Relaxed structures: BaScCuSe3

In BaScCuSe3, one Se atom in 18 (6-fold site) was replaced by As or Bi. All runs used one cell of 36 atoms, in which the atoms and the lattice relaxed.

As substituting for Se (6-fold site) in BaScCuSe3 (Cmcm), 1 in 18, relaxed in r2SCAN:
36
Lattice="6.0714 6.9908 -0.0053 -6.0714 6.9908 -0.0053 0 -0.0077 10.2493" pbc="T T T"
Sc 2.024 6.998 0.002
Se -4.048 8.806 0.543
Se 0.007 8.803 0.551
Se 4.04 8.803 0.551
Se -2.017 6.088 2.546
Se -0.007 13.079 2.541
Ba -0.007 3.521 2.579
Se 2.024 6.071 2.559
Cu -4.048 7.453 2.552
Cu 0.007 7.455 2.562
Cu 4.04 7.455 2.562
Ba -2.017 10.512 2.574
Ba 2.024 10.55 2.619
Se -4.048 8.803 4.566
Se -0.003 8.774 4.58
Se 4.051 8.774 4.58
Sc -6.009 6.941 5.138
Sc -2.086 6.941 5.138
Sc 2.024 6.992 5.12
As -4.048 5.139 5.632
Se 0.008 5.181 5.674
Se 4.04 5.181 5.674
Cu -4.048 6.475 7.577
Se 0.006 0.908 7.698
Ba -2.032 3.466 7.656
Ba 2.024 3.463 7.688
Cu -0.004 6.532 7.682
Cu 4.051 6.532 7.682
Se -2.03 7.899 7.692
Se 2.024 7.894 7.688
Ba 0.008 10.456 7.651
Se -4.048 5.21 9.68
Se 0 5.19 9.702
Se 4.047 5.19 9.702
Sc 0 0.004 10.247
Sc -2.024 6.994 10.241

As substituting for Se (6-fold site) in BaScCuSe3 (Cmcm), 1 in 18, relaxed in PBEsol:
36
Lattice="5.9853 6.8798 -0.0052 -5.9853 6.8798 -0.0052 0 -0.0076 10.0934" pbc="T T T"
Sc 1.995 6.886 0.001
Se -3.99 8.692 0.525
Se 0.007 8.689 0.532
Se 3.983 8.689 0.532
Ba -0.006 3.455 2.539
Se -1.99 5.97 2.51
Se 1.995 5.955 2.521
Cu -3.99 7.334 2.513
Cu 0.007 7.334 2.522
Cu 3.984 7.334 2.522
Ba -1.989 10.335 2.534
Se -0.005 12.85 2.505
Ba 1.995 10.37 2.573
Se -3.99 8.688 4.506
Se -0.006 8.659 4.521
Se 3.996 8.659 4.521
Sc 1.995 6.879 5.043
Sc -5.931 6.836 5.058
Sc -2.05 6.836 5.058
As -3.99 5.03 5.533
Se 0.005 5.074 5.578
Se 3.985 5.074 5.578
Ba -2.002 3.42 7.544
Cu -3.99 6.382 7.468
Ba 0.007 10.3 7.538
Se 0.006 0.914 7.579
Ba 1.995 3.417 7.57
Cu -0.003 6.428 7.567
Cu 3.993 6.428 7.567
Se -2.001 7.794 7.573
Se 1.995 7.79 7.57
Se -3.99 5.101 9.539
Se 0 5.082 9.565
Se 3.991 5.082 9.565
Sc 0 0.004 10.091
Sc -1.995 6.884 10.086

As substituting for Se (6-fold site) in BaScCuSe3 (Cmcm), 1 in 18, relaxed in HSE06:
36
Lattice="6.078 6.9831 -0.0111 -6.078 6.9831 -0.0111 0 -0.0162 10.2382" pbc="T T T"
Sc 2.026 6.991 -0.005
Se -4.052 8.793 0.525
Se 0.006 8.79 0.529
Se 4.046 8.79 0.529
Se -2.02 6.052 2.536
Cu -4.052 7.428 2.55
Se -0.006 13.035 2.525
Ba -0.006 3.501 2.571
Se 2.026 6.039 2.551
Cu 0.005 7.432 2.554
Cu 4.047 7.432 2.554
Ba -2.02 10.484 2.56
Ba 2.026 10.521 2.606
Se -4.052 8.791 4.572
Se -0.003 8.762 4.585
Se 4.055 8.762 4.585
Sc -6.024 6.938 5.12
Sc -2.079 6.938 5.12
Sc 2.026 6.978 5.11
As -4.052 5.126 5.609
Se 0.006 5.17 5.645
Se 4.046 5.17 5.645
Ba -2.034 3.471 7.645
Cu -4.052 6.479 7.574
Ba 0.008 10.454 7.634
Se 0.008 0.924 7.689
Ba 2.026 3.467 7.677
Cu -0.004 6.529 7.665
Cu 4.056 6.529 7.665
Se -2.034 7.907 7.678
Se 2.026 7.904 7.673
Se -4.052 5.195 9.681
Se 0.001 5.178 9.7
Se 4.051 5.178 9.7
Sc 0 -0.006 10.235
Sc -2.026 6.977 10.224

Bi substituting for Se (6-fold site) in BaScCuSe3 (Cmcm), 1 in 18, relaxed in r2SCAN:
36
Lattice="6.1048 7.0033 0.0083 -6.1048 7.0033 0.0083 0 0.0122 10.3065" pbc="T T T"
Sc -6.089 7.017 0.011
Sc -2.051 7.017 0.011
Se -4.07 8.824 0.563
Se -0.013 8.801 0.562
Se 4.083 8.801 0.562
Ba 2.035 10.562 2.413
Ba -0.001 3.553 2.608
Se -2.019 6.124 2.572
Se 2.035 6.104 2.592
Cu -4.07 7.477 2.588
Cu 0.007 7.484 2.601
Cu 4.063 7.484 2.601
Ba -2.034 10.556 2.616
Se -0.016 13.128 2.58
Se -4.07 8.822 4.607
Se 0.029 8.833 4.601
Se 4.041 8.833 4.601
Sc -1.98 7.056 5.147
Sc 6.05 7.056 5.147
Sc 2.035 7.016 5.165
Bi -4.07 4.949 5.574
Se 0.006 5.215 5.733
Se 4.064 5.215 5.733
Se 0.02 0.904 7.737
Ba 2.035 3.485 7.725
Cu -4.07 6.504 7.659
Cu 0 6.56 7.747
Cu 4.07 6.56 7.747
Se -2.055 7.908 7.745
Se 2.035 7.923 7.749
Ba -1.988 3.425 7.86
Ba -0.047 10.429 7.869
Se -4.07 5.24 9.764
Se 0.011 5.23 9.783
Se 4.059 5.23 9.783
Sc 2.035 7.006 10.309

Bi substituting for Se (6-fold site) in BaScCuSe3 (Cmcm), 1 in 18, relaxed in PBEsol:
36
Lattice="6.0206 6.8854 0.0111 -6.0206 6.8854 0.0111 0 0.0164 10.1523" pbc="T T T"
Sc -6.002 6.893 0.014
Sc -2.026 6.893 0.014
Se -4.014 8.7 0.549
Se -0.019 8.673 0.547
Se 4.033 8.673 0.547
Ba 2.007 10.372 2.368
Se -1.994 6 2.545
Ba 0.001 3.483 2.566
Se 2.007 5.984 2.556
Cu -4.014 7.35 2.552
Cu 0.006 7.357 2.569
Cu 4.007 7.357 2.569
Ba -2.007 10.368 2.577
Se -0.013 12.885 2.556
Se 0.037 8.724 4.545
Se 3.977 8.724 4.545
Se -4.014 8.7 4.551
Sc -1.947 6.948 5.073
Sc 2.007 6.896 5.09
Sc 5.96 6.948 5.073
Bi -4.014 4.84 5.474
Se 0 5.104 5.643
Se 4.013 5.104 5.643
Se 0.021 0.91 7.621
Ba 2.007 3.441 7.615
Cu -4.014 6.406 7.558
Cu 0.002 6.455 7.636
Cu 4.012 6.455 7.636
Se -2.028 7.795 7.632
Se 2.007 7.817 7.631
Ba -1.955 3.379 7.743
Ba -0.051 10.264 7.755
Se -4.014 5.122 9.618
Se 0.011 5.122 9.65
Se 4.002 5.122 9.65
Sc 2.007 6.896 10.157
